Relaxed crystal structures

YTi7N8 (Fm-3m), relaxed in r2SCAN:
{"group": "Fm-3m", "cell": {"a": 8.636}, "sites": [["Y", "4a", 0, 0, 0], ["Ti", "4b", 0.5, 0.5, 0.5], ["Ti", "24d", 0, 0.25, 0.25], ["N", "8c", 0.25, 0.25, 0.25], ["N", "24e", 0.2613, 0, 0]]}

CaTi7N8 (Fm-3m), relaxed in r2SCAN:
{"group": "Fm-3m", "cell": {"a": 8.595}, "sites": [["Ca", "4a", 0, 0, 0], ["Ti", "4b", 0.5, 0.5, 0.5], ["Ti", "24d", 0, 0.25, 0.25], ["N", "8c", 0.25, 0.25, 0.25], ["N", "24e", 0.2611, 0, 0]]}

NaTi7N8 (Fm-3m), relaxed in r2SCAN:
{"group": "Fm-3m", "cell": {"a": 8.503}, "sites": [["Na", "4a", 0, 0, 0], ["Ti", "4b", 0.5, 0.5, 0.5], ["Ti", "24d", 0, 0.25, 0.25], ["N", "8c", 0.25, 0.25, 0.25], ["N", "24e", 0.2589, 0, 0]]}

LaTi7N8 (Fm-3m), relaxed in r2SCAN:
{"group": "Fm-3m", "cell": {"a": 8.767}, "sites": [["La", "4a", 0, 0, 0], ["Ti", "4b", 0.5, 0.5, 0.5], ["Ti", "24d", 0, 0.25, 0.25], ["N", "8c", 0.25, 0.25, 0.25], ["N", "24e", 0.2687, 0, 0]]}

Sc2Ti6N7 (Fm-3m), relaxed in r2SCAN:
{"group": "Fm-3m", "cell": {"a": 8.593}, "sites": [["Sc", "8c", 0.25, 0.25, 0.25], ["Ti", "24e", 0.2591, 0, 0], ["N", "4b", 0.5, 0.5, 0.5], ["N", "24d", 0, 0.25, 0.25]]}

LuTi7N8 (Fm-3m), relaxed in r2SCAN:
{"group": "Fm-3m", "cell": {"a": 8.589}, "sites": [["Lu", "4a", 0, 0, 0], ["Ti", "4b", 0.5, 0.5, 0.5], ["Ti", "24d", 0, 0.25, 0.25], ["N", "8c", 0.25, 0.25, 0.25], ["N", "24e", 0.2582, 0, 0]]}

CaTi6VN8 (Fm-3m), relaxed in r2SCAN:
{"group": "Fm-3m", "cell": {"a": 8.563}, "sites": [["Ca", "4a", 0, 0, 0], ["V", "4b", 0.5, 0.5, 0.5], ["Ti", "24d", 0, 0.25, 0.25], ["N", "8c", 0.25, 0.25, 0.25], ["N", "24e", 0.261, 0, 0]]}

ScZrTi6N8 (Fm-3m), relaxed in r2SCAN:
{"group": "Fm-3m", "cell": {"a": 8.637}, "sites": [["Zr", "4a", 0, 0, 0], ["Sc", "4b", 0.5, 0.5, 0.5], ["Ti", "24d", 0, 0.25, 0.25], ["N", "8c", 0.25, 0.25, 0.25], ["N", "24e", 0.252, 0, 0]]}

ScTi7N8 (Fm-3m), relaxed in r2SCAN:
{"group": "Fm-3m", "cell": {"a": 8.523}, "sites": [["Sc", "4a", 0, 0, 0], ["Ti", "4b", 0.5, 0.5, 0.5], ["Ti", "24d", 0, 0.25, 0.25], ["N", "8c", 0.25, 0.25, 0.25], ["N", "24e", 0.2541, 0, 0]]}

CeTi7N8 (Fm-3m), relaxed in r2SCAN:
{"group": "Fm-3m", "cell": {"a": 8.699}, "sites": [["Ce", "4a", 0, 0, 0], ["Ti", "4b", 0.5, 0.5, 0.5], ["Ti", "24d", 0, 0.25, 0.25], ["N", "8c", 0.25, 0.25, 0.25], ["N", "24e", 0.2638, 0, 0]]}

UTi7N8 (Fm-3m), relaxed in r2SCAN:
{"group": "Fm-3m", "cell": {"a": 8.656}, "sites": [["U", "4a", 0, 0, 0], ["Ti", "4b", 0.5, 0.5, 0.5], ["Ti", "24d", 0, 0.25, 0.25], ["N", "8c", 0.25, 0.25, 0.25], ["N", "24e", 0.2582, 0, 0]]}

NaScTi6N8 (Fm-3m), relaxed in r2SCAN:
{"group": "Fm-3m", "cell": {"a": 8.558}, "sites": [["Na", "4a", 0, 0, 0], ["Sc", "4b", 0.5, 0.5, 0.5], ["Ti", "24d", 0, 0.25, 0.25], ["N", "8c", 0.25, 0.25, 0.25], ["N", "24e", 0.254, 0, 0]]}

NaZrTi6N8 (Fm-3m), relaxed in r2SCAN:
{"group": "Fm-3m", "cell": {"a": 8.621}, "sites": [["Na", "4a", 0, 0, 0], ["Zr", "4b", 0.5, 0.5, 0.5], ["Ti", "24d", 0, 0.25, 0.25], ["N", "8c", 0.25, 0.25, 0.25], ["N", "24e", 0.2523, 0, 0]]}
